Relaxed structures from a DFT study of C2H6 adsorbed on Ru(0001)

They can include metastable forms and reference structures, such as a clean host or a free molecule. Learned potentials proposed many of the starting structures, and made any amorphous part.

A slab (C2H6Ru64), relaxed in rev-vdW-DF2 with the first 32 atoms held:
72
Lattice="10.8425 0 0 -5.4212 9.3898 0 0 0 25" pbc="T T F"
Ru 0 1.565 6
Ru 2.711 1.565 6
Ru 5.421 1.565 6
Ru 8.132 1.565 6
Ru -1.355 3.912 6
Ru 1.355 3.912 6
Ru 4.066 3.912 6
Ru 6.777 3.912 6
Ru -2.711 6.26 6
Ru 0 6.26 6
Ru 2.711 6.26 6
Ru 5.421 6.26 6
Ru -4.066 8.607 6
Ru -1.355 8.607 6
Ru 1.355 8.607 6
Ru 4.066 8.607 6
Ru 1.355 0.783 8.138
Ru 4.066 0.783 8.138
Ru 6.777 0.783 8.138
Ru 9.487 0.783 8.138
Ru 0 3.13 8.138
Ru 2.711 3.13 8.138
Ru 5.421 3.13 8.138
Ru 8.132 3.13 8.138
Ru -1.355 5.477 8.138
Ru 1.355 5.477 8.138
Ru 4.066 5.477 8.138
Ru 6.777 5.477 8.138
Ru -2.711 7.825 8.138
Ru 0 7.825 8.138
Ru 2.711 7.825 8.138
Ru 5.421 7.825 8.138
Ru 0.006 1.561 10.271
Ru 2.718 1.562 10.268
Ru 5.43 1.56 10.27
Ru 8.139 1.56 10.267
Ru -1.348 3.909 10.267
Ru 1.362 3.909 10.272
Ru 4.072 3.91 10.268
Ru 6.784 3.908 10.269
Ru -2.703 6.255 10.269
Ru 0.007 6.256 10.269
Ru 2.719 6.255 10.272
Ru 5.427 6.256 10.268
Ru -4.061 8.603 10.268
Ru -1.347 8.603 10.27
Ru 1.361 8.604 10.27
Ru 4.073 8.604 10.273
Ru 1.357 0.781 12.332
Ru 4.071 0.78 12.332
Ru 6.776 0.788 12.33
Ru 9.494 0.79 12.331
Ru -0.001 3.125 12.332
Ru 2.716 3.125 12.331
Ru 5.424 3.129 12.332
Ru 8.136 3.127 12.334
Ru -1.354 5.476 12.332
Ru 1.354 5.468 12.34
Ru 4.081 5.467 12.329
Ru 6.778 5.477 12.333
Ru -2.707 7.822 12.332
Ru -0.01 7.828 12.327
Ru 2.716 7.827 12.348
Ru 5.432 7.822 12.331
H 2.878 7.703 14.608
H 1.297 5.697 14.825
C 2.285 7.509 15.538
H 1.391 8.148 15.494
H 2.839 5.401 15.665
C 1.941 6.036 15.667
H 2.926 7.861 16.361
H 1.374 5.832 16.588

A slab (C2H6Ru64), relaxed in rev-vdW-DF2 with the first 32 atoms held:
72
Lattice="10.8425 0 0 -5.4212 9.3898 0 0 0 25" pbc="T T F"
Ru 0 1.565 6
Ru 2.711 1.565 6
Ru 5.421 1.565 6
Ru 8.132 1.565 6
Ru -1.355 3.912 6
Ru 1.355 3.912 6
Ru 4.066 3.912 6
Ru 6.777 3.912 6
Ru -2.711 6.26 6
Ru 0 6.26 6
Ru 2.711 6.26 6
Ru 5.421 6.26 6
Ru -4.066 8.607 6
Ru -1.355 8.607 6
Ru 1.355 8.607 6
Ru 4.066 8.607 6
Ru 1.355 0.783 8.138
Ru 4.066 0.783 8.138
Ru 6.777 0.783 8.138
Ru 9.487 0.783 8.138
Ru 0 3.13 8.138
Ru 2.711 3.13 8.138
Ru 5.421 3.13 8.138
Ru 8.132 3.13 8.138
Ru -1.355 5.477 8.138
Ru 1.355 5.477 8.138
Ru 4.066 5.477 8.138
Ru 6.777 5.477 8.138
Ru -2.711 7.825 8.138
Ru 0 7.825 8.138
Ru 2.711 7.825 8.138
Ru 5.421 7.825 8.138
Ru 0.007 1.561 10.273
Ru 2.717 1.562 10.272
Ru 5.428 1.561 10.272
Ru 8.139 1.56 10.27
Ru -1.347 3.908 10.268
Ru 1.363 3.907 10.268
Ru 4.073 3.907 10.268
Ru 6.783 3.908 10.268
Ru -2.704 6.258 10.27
Ru 0.007 6.258 10.269
Ru 2.717 6.257 10.268
Ru 5.428 6.257 10.269
Ru -4.059 8.603 10.269
Ru -1.349 8.603 10.271
Ru 1.362 8.603 10.268
Ru 4.074 8.604 10.267
Ru 1.351 0.782 12.344
Ru 4.075 0.78 12.344
Ru 6.786 0.78 12.332
Ru 9.483 0.779 12.331
Ru 0.001 3.134 12.331
Ru 2.714 3.145 12.328
Ru 5.427 3.134 12.331
Ru 8.135 3.128 12.332
Ru -1.352 5.478 12.332
Ru 1.358 5.475 12.333
Ru 4.068 5.474 12.332
Ru 6.779 5.478 12.332
Ru -2.708 7.808 12.328
Ru 0.005 7.819 12.332
Ru 2.714 7.826 12.334
Ru 5.421 7.819 12.331
H 3.976 0.587 14.698
H 1.444 0.976 14.691
C 1.978 0.568 15.583
C 3.437 0.989 15.588
H 3.555 2.082 15.573
H -3.562 8.865 15.561
H 3.975 0.592 16.463
H 1.434 0.96 16.455

A slab (C2H6Ru64), relaxed in rev-vdW-DF2 with the first 32 atoms held:
72
Lattice="10.8425 0 0 -5.4212 9.3898 0 0 0 25" pbc="T T F"
Ru 0 1.565 6
Ru 2.711 1.565 6
Ru 5.421 1.565 6
Ru 8.132 1.565 6
Ru -1.355 3.912 6
Ru 1.355 3.912 6
Ru 4.066 3.912 6
Ru 6.777 3.912 6
Ru -2.711 6.26 6
Ru 0 6.26 6
Ru 2.711 6.26 6
Ru 5.421 6.26 6
Ru -4.066 8.607 6
Ru -1.355 8.607 6
Ru 1.355 8.607 6
Ru 4.066 8.607 6
Ru 1.355 0.783 8.138
Ru 4.066 0.783 8.138
Ru 6.777 0.783 8.138
Ru 9.487 0.783 8.138
Ru 0 3.13 8.138
Ru 2.711 3.13 8.138
Ru 5.421 3.13 8.138
Ru 8.132 3.13 8.138
Ru -1.355 5.477 8.138
Ru 1.355 5.477 8.138
Ru 4.066 5.477 8.138
Ru 6.777 5.477 8.138
Ru -2.711 7.825 8.138
Ru 0 7.825 8.138
Ru 2.711 7.825 8.138
Ru 5.421 7.825 8.138
Ru 0.006 1.561 10.271
Ru 2.717 1.562 10.268
Ru 5.429 1.56 10.269
Ru 8.139 1.561 10.267
Ru -1.348 3.909 10.267
Ru 1.362 3.909 10.273
Ru 4.072 3.91 10.269
Ru 6.784 3.908 10.269
Ru -2.702 6.255 10.269
Ru 0.006 6.256 10.269
Ru 2.719 6.255 10.271
Ru 5.427 6.256 10.268
Ru -4.06 8.603 10.268
Ru -1.347 8.603 10.27
Ru 1.362 8.603 10.271
Ru 4.073 8.603 10.272
Ru 1.357 0.781 12.332
Ru 4.07 0.781 12.332
Ru 6.777 0.785 12.332
Ru 9.492 0.788 12.332
Ru -0.002 3.123 12.332
Ru 2.717 3.124 12.331
Ru 5.423 3.129 12.333
Ru 8.136 3.127 12.334
Ru -1.358 5.475 12.331
Ru 1.355 5.469 12.344
Ru 4.082 5.467 12.328
Ru 6.778 5.476 12.332
Ru -2.707 7.822 12.332
Ru -0.01 7.83 12.327
Ru 2.716 7.829 12.345
Ru 5.43 7.823 12.33
H 1.546 5.465 14.699
H 2.508 7.84 14.698
C 1.482 6.13 15.593
H 0.483 6.589 15.585
H 3.59 6.709 15.552
C 2.591 7.167 15.585
H 1.552 5.461 16.464
H 2.541 7.829 16.463

A slab (C2H6Ru64), relaxed in rev-vdW-DF2 with the first 32 atoms held:
72
Lattice="10.8425 0 0 -5.4212 9.3898 0 0 0 25" pbc="T T F"
Ru 0 1.565 6
Ru 2.711 1.565 6
Ru 5.421 1.565 6
Ru 8.132 1.565 6
Ru -1.355 3.912 6
Ru 1.355 3.912 6
Ru 4.066 3.912 6
Ru 6.777 3.912 6
Ru -2.711 6.26 6
Ru 0 6.26 6
Ru 2.711 6.26 6
Ru 5.421 6.26 6
Ru -4.066 8.607 6
Ru -1.355 8.607 6
Ru 1.355 8.607 6
Ru 4.066 8.607 6
Ru 1.355 0.783 8.138
Ru 4.066 0.783 8.138
Ru 6.777 0.783 8.138
Ru 9.487 0.783 8.138
Ru 0 3.13 8.138
Ru 2.711 3.13 8.138
Ru 5.421 3.13 8.138
Ru 8.132 3.13 8.138
Ru -1.355 5.477 8.138
Ru 1.355 5.477 8.138
Ru 4.066 5.477 8.138
Ru 6.777 5.477 8.138
Ru -2.711 7.825 8.138
Ru 0 7.825 8.138
Ru 2.711 7.825 8.138
Ru 5.421 7.825 8.138
Ru 0.006 1.561 10.273
Ru 2.717 1.56 10.27
Ru 5.428 1.561 10.272
Ru 8.139 1.562 10.272
Ru -1.349 3.907 10.269
Ru 1.362 3.908 10.268
Ru 4.074 3.908 10.268
Ru 6.784 3.907 10.267
Ru -2.704 6.257 10.268
Ru 0.007 6.257 10.269
Ru 2.717 6.258 10.27
Ru 5.428 6.258 10.269
Ru -4.06 8.603 10.268
Ru -1.348 8.604 10.267
Ru 1.363 8.603 10.271
Ru 4.073 8.603 10.269
Ru 1.364 0.779 12.332
Ru 4.061 0.779 12.331
Ru 6.773 0.78 12.345
Ru 9.497 0.782 12.343
Ru 0.004 3.133 12.332
Ru 2.714 3.128 12.332
Ru 5.421 3.135 12.33
Ru 8.137 3.144 12.328
Ru -1.353 5.475 12.332
Ru 1.357 5.477 12.332
Ru 4.07 5.478 12.332
Ru 6.779 5.474 12.332
Ru -2.707 7.826 12.333
Ru 0 7.818 12.332
Ru 2.714 7.808 12.328
Ru 5.426 7.82 12.331
H 6.835 0.581 14.658
H 9.372 0.935 14.742
H 7.247 2.087 15.524
C 8.8 0.55 15.617
C 7.348 0.993 15.562
H 3.479 8.845 15.614
H 6.769 0.618 16.419
H 9.313 0.944 16.507
